Relaxed structures from a DFT study of aniline adsorbed on hydroxylated monoclinic HfO2(-111), with 2.3 terminal OH and 2.3 bridging OH per nm²

They can include metastable forms and reference structures, such as a clean host or a free molecule. Learned potentials proposed many of the starting structures, and made any amorphous part.

A slab (C6H19Hf36NO78), relaxed in r2SCAN+rVV10 with the first 45 atoms held:
140
Lattice="11.8704 0 0 -4.9449 11.0328 0 0 0 32" pbc="T T F"
H 5.751 0.775 5.004
H 0.148 4.439 5
H 6.411 8.122 5.001
O 6.536 0.742 5.556
O 0.933 4.409 5.553
O 7.196 8.091 5.554
H 7.313 2.317 5.789
H 1.708 5.995 5.787
H -3.897 9.674 5.787
O 7.827 3.063 6.194
O 2.221 6.74 6.193
O -3.384 10.418 6.194
O 10.59 0.437 6.717
O 4.985 4.115 6.717
O -0.62 7.793 6.717
O 4.18 0.523 6.891
O -1.425 4.201 6.891
O 4.84 7.878 6.891
O 1.743 1.992 7.309
Hf 9.5 2.307 7.263
O 8.008 5.67 7.308
Hf 3.895 5.984 7.263
O 2.403 9.348 7.307
Hf -1.71 9.662 7.263
Hf 6.26 0.164 7.485
O 8.253 0.694 7.528
Hf 3.756 2.563 7.468
Hf 0.655 3.841 7.484
O 2.648 4.372 7.528
Hf -1.849 6.241 7.467
Hf 6.92 7.519 7.484
O -2.957 8.05 7.527
Hf 4.416 9.918 7.467
Hf 0.508 0.409 7.787
Hf 6.774 4.087 7.787
Hf 1.168 7.764 7.787
O 5.817 2.115 8.188
O 0.213 5.793 8.187
O 6.478 9.47 8.187
O -0.555 2.245 8.378
O 5.71 5.923 8.378
O 0.104 9.6 8.378
O 8.502 3.201 8.729
O 2.897 6.879 8.728
O -2.708 10.556 8.728
O 3.708 2.789 9.426
O -1.913 6.456 9.437
O 4.376 10.134 9.443
O 6.623 0.141 9.794
O 1.005 3.843 9.777
O 7.294 7.525 9.816
O 6.469 3.979 9.94
O 0.863 7.665 9.947
O 0.202 0.289 9.95
Hf 5.497 1.974 10.289
Hf -0.125 5.664 10.298
Hf 6.161 9.333 10.299
O 4.218 0.417 10.547
Hf -0.27 2.288 10.533
Hf 6.002 5.969 10.546
O -1.394 4.08 10.583
O 4.884 7.77 10.56
Hf 0.378 9.644 10.593
O 9.634 1.654 10.708
O 4.038 5.372 10.707
O -1.598 9.038 10.703
Hf -2.689 10.871 10.734
Hf 8.508 3.476 10.755
Hf 2.907 7.189 10.752
Hf 8.355 0.101 10.999
Hf 2.758 3.813 10.959
Hf -2.828 7.458 11.033
O 1.768 1.83 11.306
O 8.02 5.453 11.36
O 2.42 9.157 11.366
O 7.223 1.934 11.508
O 1.636 5.645 11.497
O -3.967 9.322 11.589
O 4.54 2.98 11.837
O -1.082 6.619 11.855
O 5.196 10.246 11.901
O -0.261 2.59 12.555
O 6.023 6.351 12.588
O 0.383 9.976 12.612
O -2.341 10.978 12.835
O 8.805 3.481 12.908
O 3.247 7.226 12.907
O 2.438 3.701 13.054
O -3.225 7.314 13.141
O 3.095 11.028 13.101
Hf 1.496 1.734 13.451
Hf 7.753 5.34 13.489
Hf 2.1 9.065 13.501
Hf -3.522 9.391 13.736
O 0.24 0.158 13.821
O 5.564 1.393 13.839
Hf 7.559 1.908 13.82
Hf 4.5 3.233 13.792
O 0.022 5.037 13.791
Hf 2.005 5.637 13.764
Hf 5.177 10.584 13.846
O 6.5 3.769 13.939
Hf -1.119 6.84 13.873
O 0.929 7.45 13.912
Hf -1.262 3.451 14.033
Hf 5.028 7.173 14.077
O -1.506 8.829 14.138
O 6.408 8.817 14.201
Hf -0.715 10.846 14.174
O 9.684 1.552 14.438
O 4.063 5.293 14.416
O 3.242 1.778 14.572
O 9.499 5.255 14.556
O 3.933 9.016 14.555
O 0.431 2.684 15.111
O 6.65 6.241 15.131
O 1.024 10.021 15.16
H 0.947 3.429 15.493
O -2.594 10.433 15.453
H 1.544 10.758 15.564
O 7.335 1.347 15.765
O 1.716 5.155 15.763
H 7.162 6.644 15.842
H 1.919 0.164 15.853
N -0.54 6.934 16.212
H 8.16 1.306 16.255
H 2.542 5.104 16.252
H 0.263 6.298 16.307
H -0.222 7.898 16.286
H -2.515 8.58 16.873
C -1.629 6.629 17.062
C -2.629 7.578 17.278
H -0.972 4.619 17.428
C -1.763 5.346 17.59
C 8.107 7.227 18.004
H 7.338 7.972 18.179
C 8.967 5.005 18.302
C 7.957 5.938 18.508
H 8.866 4.002 18.7
H 7.067 5.666 19.061

A slab (C6H19Hf36NO78), relaxed in r2SCAN+rVV10 with the first 45 atoms held:
140
Lattice="11.8704 0 0 -4.9449 11.0328 0 0 0 32" pbc="T T F"
H 5.751 0.775 5.004
H 0.148 4.439 5
H 6.411 8.122 5.001
O 6.536 0.742 5.556
O 0.933 4.409 5.553
O 7.196 8.091 5.554
H 7.313 2.317 5.789
H 1.708 5.995 5.787
H -3.897 9.674 5.787
O 7.827 3.063 6.194
O 2.221 6.74 6.193
O -3.384 10.418 6.194
O 10.59 0.437 6.717
O 4.985 4.115 6.717
O -0.62 7.793 6.717
O 4.18 0.523 6.891
O -1.425 4.201 6.891
O 4.84 7.878 6.891
O 1.743 1.992 7.309
Hf 9.5 2.307 7.263
O 8.008 5.67 7.308
Hf 3.895 5.984 7.263
O 2.403 9.348 7.307
Hf -1.71 9.662 7.263
Hf 6.26 0.164 7.485
O 8.253 0.694 7.528
Hf 3.756 2.563 7.468
Hf 0.655 3.841 7.484
O 2.648 4.372 7.528
Hf -1.849 6.241 7.467
Hf 6.92 7.519 7.484
O -2.957 8.05 7.527
Hf 4.416 9.918 7.467
Hf 0.508 0.409 7.787
Hf 6.774 4.087 7.787
Hf 1.168 7.764 7.787
O 5.817 2.115 8.188
O 0.213 5.793 8.187
O 6.478 9.47 8.187
O -0.555 2.245 8.378
O 5.71 5.923 8.378
O 0.104 9.6 8.378
O 8.502 3.201 8.729
O 2.897 6.879 8.728
O -2.708 10.556 8.728
O 3.701 2.765 9.434
O -1.906 6.447 9.434
O 4.357 10.128 9.439
O 6.621 0.146 9.796
O 1.008 3.827 9.782
O 7.271 7.507 9.792
O 0.206 0.3 9.941
O 6.471 3.975 9.94
O 0.866 7.655 9.939
Hf 5.498 1.974 10.299
Hf -0.115 5.654 10.294
Hf 6.135 9.345 10.318
Hf -0.268 2.277 10.543
Hf 5.998 5.957 10.54
Hf 0.397 9.635 10.547
O 4.227 0.413 10.614
O -1.383 4.093 10.61
O 4.88 7.766 10.617
O 9.63 1.682 10.69
O 4.019 5.36 10.673
O -1.585 9.035 10.674
Hf -2.695 10.85 10.745
Hf 8.511 3.493 10.751
Hf 2.903 7.172 10.752
Hf 8.381 0.107 11.017
Hf 2.757 3.799 10.979
Hf -2.851 7.472 10.98
O 1.774 1.797 11.347
O 8.035 5.474 11.35
O 2.428 9.148 11.367
O 7.243 1.947 11.514
O 1.625 5.625 11.505
O -3.97 9.306 11.511
O 4.549 3.012 11.843
O -1.058 6.68 11.851
O 5.201 10.339 11.878
O -0.264 2.572 12.569
O 5.989 6.217 12.573
O 0.371 9.877 12.581
O 8.795 3.544 12.918
O 3.187 7.188 12.915
O -2.386 10.886 12.907
O 2.428 3.663 13.081
O -3.189 7.337 13.084
O 3.082 11.005 13.126
Hf 1.479 1.687 13.487
Hf 7.733 5.362 13.504
Hf 2.122 9.028 13.516
O 5.582 1.391 13.714
Hf 7.581 1.936 13.808
Hf 4.491 3.211 13.807
O -0.01 5.074 13.763
Hf 1.981 5.6 13.809
Hf -1.115 6.892 13.812
O 6.254 8.749 13.785
Hf -3.623 9.293 13.764
O 0.256 0.109 13.908
Hf 5.127 10.571 13.92
Hf -1.271 3.476 14.022
O 6.499 3.78 14
Hf 4.997 7.144 14.026
O 0.897 7.446 14.023
Hf -0.598 10.827 14.037
O 9.646 1.609 14.394
O 4.056 5.247 14.415
O -1.57 8.922 14.41
O 3.256 1.666 14.579
O -2.349 5.351 14.577
O 3.894 8.967 14.584
O 0.392 2.677 15.117
O 6.677 6.389 15.109
O 1.069 10.069 15.107
H 0.915 3.425 15.51
H 7.19 7.132 15.502
H 1.579 10.826 15.505
O 7.244 1.364 15.72
O 1.707 4.98 15.736
O -3.917 8.806 15.757
H 11.396 0.46 16.127
N 5.835 10.688 16.217
H 2.513 4.927 16.256
H -3.098 8.751 16.258
H 6.441 9.866 16.345
H 7.968 1.342 16.355
H 4.132 8.893 17.2
C 4.894 10.896 17.262
H 10.382 1.922 17.523
C 4.052 9.864 17.671
C 9.716 1.126 17.841
C 3.094 10.101 18.647
C 8.751 1.355 18.816
H 2.438 9.294 18.951
C 7.908 0.328 19.22
H 8.66 2.341 19.255
H 7.152 0.507 19.974

A slab (C6H19Hf36NO78), relaxed in r2SCAN+rVV10 with the first 45 atoms held:
140
Lattice="11.8704 0 0 -4.9449 11.0328 0 0 0 32" pbc="T T F"
H 5.751 0.775 5.004
H 0.148 4.439 5
H 6.411 8.122 5.001
O 6.536 0.742 5.556
O 0.933 4.409 5.553
O 7.196 8.091 5.554
H 7.313 2.317 5.789
H 1.708 5.995 5.787
H -3.897 9.674 5.787
O 7.827 3.063 6.194
O 2.221 6.74 6.193
O -3.384 10.418 6.194
O 10.59 0.437 6.717
O 4.985 4.115 6.717
O -0.62 7.793 6.717
O 4.18 0.523 6.891
O -1.425 4.201 6.891
O 4.84 7.878 6.891
O 1.743 1.992 7.309
Hf 9.5 2.307 7.263
O 8.008 5.67 7.308
Hf 3.895 5.984 7.263
O 2.403 9.348 7.307
Hf -1.71 9.662 7.263
Hf 6.26 0.164 7.485
O 8.253 0.694 7.528
Hf 3.756 2.563 7.468
Hf 0.655 3.841 7.484
O 2.648 4.372 7.528
Hf -1.849 6.241 7.467
Hf 6.92 7.519 7.484
O -2.957 8.05 7.527
Hf 4.416 9.918 7.467
Hf 0.508 0.409 7.787
Hf 6.774 4.087 7.787
Hf 1.168 7.764 7.787
O 5.817 2.115 8.188
O 0.213 5.793 8.187
O 6.478 9.47 8.187
O -0.555 2.245 8.378
O 5.71 5.923 8.378
O 0.104 9.6 8.378
O 8.502 3.201 8.729
O 2.897 6.879 8.728
O -2.708 10.556 8.728
O 3.702 2.767 9.434
O -1.904 6.445 9.434
O 4.357 10.128 9.434
O 6.618 0.148 9.788
O 1.006 3.827 9.794
O 7.276 7.505 9.784
O 0.203 0.304 9.942
O 6.471 3.975 9.94
O 0.866 7.654 9.938
Hf 5.496 1.974 10.29
Hf -0.114 5.654 10.297
Hf 6.152 9.335 10.292
Hf 5.998 5.956 10.539
Hf 0.393 9.632 10.546
O 4.229 0.411 10.611
Hf -0.272 2.282 10.582
O -1.383 4.091 10.618
O 4.881 7.767 10.6
O 9.622 1.68 10.69
O 4.022 5.352 10.684
Hf 2.908 7.167 10.748
O -1.579 9.039 10.681
Hf -2.7 10.854 10.748
Hf 8.516 3.494 10.755
Hf 8.359 0.116 10.992
Hf 2.752 3.791 10.984
Hf -2.846 7.481 10.981
O 1.778 1.796 11.348
O 8.038 5.472 11.348
O 2.43 9.142 11.354
O 7.234 1.952 11.517
O 1.627 5.628 11.512
O -3.974 9.317 11.493
O 4.55 2.974 11.847
O 5.198 10.349 11.842
O -1.046 6.681 11.852
O -0.269 2.547 12.609
O 5.988 6.238 12.561
O 0.395 9.91 12.584
O 8.819 3.532 12.942
O 3.205 7.198 12.916
O -2.393 10.877 12.916
O 2.436 3.666 13.079
O -3.177 7.367 13.063
O 3.06 10.999 13.098
Hf 1.462 1.681 13.501
Hf 7.731 5.374 13.487
Hf 2.147 9.024 13.5
O 6.266 8.739 13.742
Hf 7.634 1.941 13.795
Hf 4.502 3.212 13.798
O 0 5.079 13.832
Hf 1.993 5.601 13.803
Hf -1.106 6.91 13.813
Hf -3.615 9.285 13.81
Hf 5.158 10.557 13.803
O 5.631 1.397 13.862
O 0.252 0.084 14.005
O 6.504 3.789 13.954
Hf 5.014 7.148 14.034
O 0.916 7.452 14.004
Hf -0.602 10.827 14.036
Hf -1.28 3.502 14.14
O 9.682 1.505 14.315
O 4.078 5.242 14.4
O -1.533 8.939 14.421
O -2.358 5.4 14.5
O 3.273 1.661 14.564
O 3.924 9.006 14.58
O 0.505 2.692 15.099
O 6.68 6.386 15.097
O 1.084 10.033 15.129
H 1.036 3.432 15.487
H 7.205 7.137 15.49
H 1.635 10.693 15.578
O 7.973 8.671 15.729
O 7.548 1.786 15.836
O 1.805 5.006 15.755
H 2.656 4.955 16.198
H 6.715 2.022 16.253
H -3.111 8.55 16.27
H 9.11 2.766 16.448
N 9.963 3.345 16.432
H -1.135 2.785 16.782
C 9.811 4.574 17.149
H 0.043 5.05 17.062
H 7.677 4.406 17.285
C -0.944 5.376 17.378
C 8.544 5.02 17.502
C -1.107 6.631 17.951
C 8.39 6.274 18.079
H -0.237 7.256 18.112
H 7.397 6.626 18.333
C -2.375 7.085 18.306
H -2.501 8.062 18.757

A slab (C6H19Hf36NO78), relaxed in r2SCAN+rVV10 with the first 45 atoms held:
140
Lattice="11.8704 0 0 -4.9449 11.0328 0 0 0 32" pbc="T T F"
H 5.751 0.775 5.004
H 0.148 4.439 5
H 6.411 8.122 5.001
O 6.536 0.742 5.556
O 0.933 4.409 5.553
O 7.196 8.091 5.554
H 7.313 2.317 5.789
H 1.708 5.995 5.787
H -3.897 9.674 5.787
O 7.827 3.063 6.194
O 2.221 6.74 6.193
O -3.384 10.418 6.194
O 10.59 0.437 6.717
O 4.985 4.115 6.717
O -0.62 7.793 6.717
O 4.18 0.523 6.891
O -1.425 4.201 6.891
O 4.84 7.878 6.891
O 1.743 1.992 7.309
Hf 9.5 2.307 7.263
O 8.008 5.67 7.308
Hf 3.895 5.984 7.263
O 2.403 9.348 7.307
Hf -1.71 9.662 7.263
Hf 6.26 0.164 7.485
O 8.253 0.694 7.528
Hf 3.756 2.563 7.468
Hf 0.655 3.841 7.484
O 2.648 4.372 7.528
Hf -1.849 6.241 7.467
Hf 6.92 7.519 7.484
O -2.957 8.05 7.527
Hf 4.416 9.918 7.467
Hf 0.508 0.409 7.787
Hf 6.774 4.087 7.787
Hf 1.168 7.764 7.787
O 5.817 2.115 8.188
O 0.213 5.793 8.187
O 6.478 9.47 8.187
O -0.555 2.245 8.378
O 5.71 5.923 8.378
O 0.104 9.6 8.378
O 8.502 3.201 8.729
O 2.897 6.879 8.728
O -2.708 10.556 8.728
O 3.698 2.764 9.434
O -1.903 6.447 9.437
O 4.357 10.12 9.433
O 6.614 0.146 9.786
O 1.006 3.828 9.791
O 7.277 7.502 9.788
O 0.204 0.303 9.94
O 6.472 3.976 9.939
O 0.867 7.655 9.939
Hf 5.492 1.976 10.293
Hf -0.115 5.657 10.301
Hf 6.154 9.333 10.294
Hf 5.999 5.954 10.54
Hf 0.393 9.631 10.548
O 4.227 0.413 10.619
Hf -0.272 2.282 10.567
O -1.382 4.092 10.613
O 4.885 7.769 10.614
O 9.625 1.678 10.68
O 4.02 5.36 10.674
O -1.582 9.038 10.678
Hf -2.7 10.853 10.749
Hf 8.517 3.491 10.754
Hf 2.906 7.173 10.751
Hf 8.361 0.114 10.983
Hf 2.755 3.799 10.982
Hf -2.843 7.475 10.99
O 1.764 1.798 11.353
O 8.041 5.466 11.354
O 2.43 9.148 11.359
O 7.235 1.947 11.507
O 1.631 5.63 11.509
O -3.972 9.311 11.497
O 4.555 3.005 11.841
O 5.209 10.361 11.841
O -1.045 6.683 11.862
O -0.29 2.559 12.602
O 5.989 6.216 12.566
O 0.383 9.887 12.582
O 8.812 3.506 12.931
O 3.199 7.2 12.921
O -2.401 10.879 12.915
O 2.435 3.662 13.076
O -3.185 7.349 13.077
O 3.085 11.011 13.084
Hf 1.466 1.683 13.501
Hf 7.735 5.354 13.49
Hf 2.131 9.033 13.517
O 6.256 8.745 13.728
O 5.605 1.393 13.756
Hf 7.602 1.925 13.788
Hf 4.497 3.206 13.8
O 0.007 5.07 13.801
Hf 1.992 5.599 13.811
Hf -1.107 6.893 13.833
Hf -3.618 9.285 13.793
Hf 5.158 10.564 13.804
O 0.242 0.093 13.987
O 6.513 3.768 14.01
Hf 5.007 7.149 14.023
O 0.916 7.448 14.029
Hf -0.601 10.824 14.037
Hf -1.262 3.482 14.119
O 9.666 1.547 14.416
O 4.087 5.244 14.398
O -1.549 8.931 14.414
O -2.349 5.354 14.491
O 3.268 1.663 14.563
O 3.925 9.02 14.575
O 0.47 2.687 15.09
O 6.679 6.395 15.098
O 1.079 10.071 15.106
H 1.003 3.429 15.478
H 7.202 7.16 15.466
H 1.588 10.819 15.507
O 1.808 4.953 15.734
O 7.949 8.7 15.719
O 7.337 1.373 15.756
H 8.177 1.201 16.192
H 2.648 4.892 16.198
H -3.118 8.607 16.237
H 7.219 3.152 16.8
H 6.599 4.723 16.82
H 9.617 2.744 17.123
H -0.021 3.772 17.247
C 9.713 3.825 17.175
N 7.294 4.088 17.186
C -0.895 4.406 17.256
C 8.555 4.627 17.262
C -0.742 5.784 17.381
H 0.247 6.218 17.417
C 8.721 6.003 17.479
C -1.886 6.568 17.519
H 7.841 6.622 17.607
H -1.781 7.634 17.695
